Relaxed crystal structures

ThN (Pm-3m), relaxed in r2SCAN:
{"group": "Pm-3m", "cell": {"a": 3.133}, "sites": [["Th", "1a", 0, 0, 0], ["N", "1b", 0.5, 0.5, 0.5]]}

LaN (Pm-3m), relaxed in r2SCAN:
{"group": "Pm-3m", "cell": {"a": 3.166}, "sites": [["La", "1a", 0, 0, 0], ["N", "1b", 0.5, 0.5, 0.5]]}

ThN (P-6m2), relaxed in r2SCAN:
{"group": "P-6m2", "cell": {"a": 3.505, "c": 3.265}, "sites": [["Th", "1a", 0, 0, 0], ["N", "1d", "1/3", "2/3", 0.5]]}

ThN (P63/mmc), relaxed in r2SCAN:
{"group": "P6_3/mmc", "cell": {"a": 3.572, "c": 6.32}, "sites": [["Th", "2a", 0, 0, 0], ["N", "2c", "1/3", "2/3", 0.25]]}

ThN (P63/mmc), relaxed in r2SCAN:
{"group": "P6_3/mmc", "cell": {"a": 3.608, "c": 6.191}, "sites": [["N", "2a", 0, 0, 0], ["Th", "2c", "1/3", "2/3", 0.25]]}
